Relaxed crystal structures

Hf4CuSi4 (C2/m), relaxed in PBE:
{"group": "C2/m", "cell": {"a": 9.73, "b": 3.758, "c": 8.676, "beta": 109.79}, "sites": [["Hf", "4i", 0.108, 0, 0.3802], ["Hf", "4i", 0.2461, 0, 0.842], ["Cu", "2a", 0, 0, 0], ["Si", "4i", 0.385, 0, 0.3867], ["Si", "4i", 0.4622, 0, 0.1495]]}

HfPt6Cu (Fm-3m), relaxed in PBE:
{"group": "Fm-3m", "cell": {"a": 7.947}, "sites": [["Hf", "4a", 0, 0, 0], ["Cu", "4b", 0.5, 0.5, 0.5], ["Pt", "24d", 0, 0.25, 0.25]]}

HfPt4Cu (P4/mmm), relaxed in PBE:
{"group": "P4/mmm", "cell": {"a": 4.034, "c": 11.488}, "sites": [["Cu", "1a", 0, 0, 0], ["Cu", "1c", 0.5, 0.5, 0], ["Pt", "4i", 0, 0.5, 0.1525], ["Hf", "2g", 0, 0, 0.3201], ["Pt", "2h", 0.5, 0.5, 0.3267], ["Pt", "2e", 0, 0.5, 0.5]]}

Hf2Ir5Cu (P4/mmm), relaxed in PBE:
{"group": "P4/mmm", "cell": {"a": 3.962, "c": 15.731}, "sites": [["Cu", "2f", 0, 0.5, 0], ["Hf", "2g", 0, 0, 0.1274], ["Ir", "2h", 0.5, 0.5, 0.1167], ["Ir", "4i", 0, 0.5, 0.2468], ["Hf", "2g", 0, 0, 0.3742], ["Ir", "2h", 0.5, 0.5, 0.3735], ["Ir", "2e", 0, 0.5, 0.5]]}

Hf2Ir5Cu (I4/mmm), relaxed in PBE:
{"group": "I4/mmm", "cell": {"a": 5.623, "c": 7.817}, "sites": [["Cu", "2a", 0, 0, 0], ["Ir", "2b", 0, 0, 0.5], ["Hf", "4c", 0, 0.5, 0], ["Ir", "8f", 0.25, 0.25, 0.25]]}

Hf3Pt15Cu2 (P4mm), relaxed in PBE:
{"group": "P4mm", "cell": {"a": 4.013, "c": 19.596}, "sites": [["Cu", "1a", 0, 0, -0.0004], ["Cu", "1b", 0.5, 0.5, 0], ["Pt", "2c", 0.5, 0, 0.0899], ["Hf", "1a", 0, 0, 0.1906], ["Pt", "1b", 0.5, 0.5, 0.192], ["Pt", "2c", 0.5, 0, 0.2933], ["Pt", "1a", 0, 0, 0.3964], ["Pt", "1b", 0.5, 0.5, 0.396], ["Pt", "2c", 0.5, 0, 0.4999], ["Hf", "1a", 0, 0, 0.5992], ["Pt", "1b", 0.5, 0.5, 0.6017], ["Pt", "2c", 0.5, 0, 0.704], ["Hf", "1a", 0, 0, 0.8107], ["Pt", "1b", 0.5, 0.5, 0.8062], ["Pt", "2c", 0.5, 0, 0.9092]]}

Hf5Ir13Cu2 (P4/mmm), relaxed in PBE:
{"group": "P4/mmm", "cell": {"a": 3.966, "c": 19.671}, "sites": [["Cu", "2f", 0, 0.5, 0], ["Hf", "2g", 0, 0, 0.1016], ["Ir", "2h", 0.5, 0.5, 0.0932], ["Ir", "4i", 0, 0.5, 0.1969], ["Hf", "2g", 0, 0, 0.2985], ["Ir", "2h", 0.5, 0.5, 0.2983], ["Ir", "4i", 0, 0.5, 0.3989], ["Hf", "1b", 0, 0, 0.5], ["Ir", "1d", 0.5, 0.5, 0.5]]}
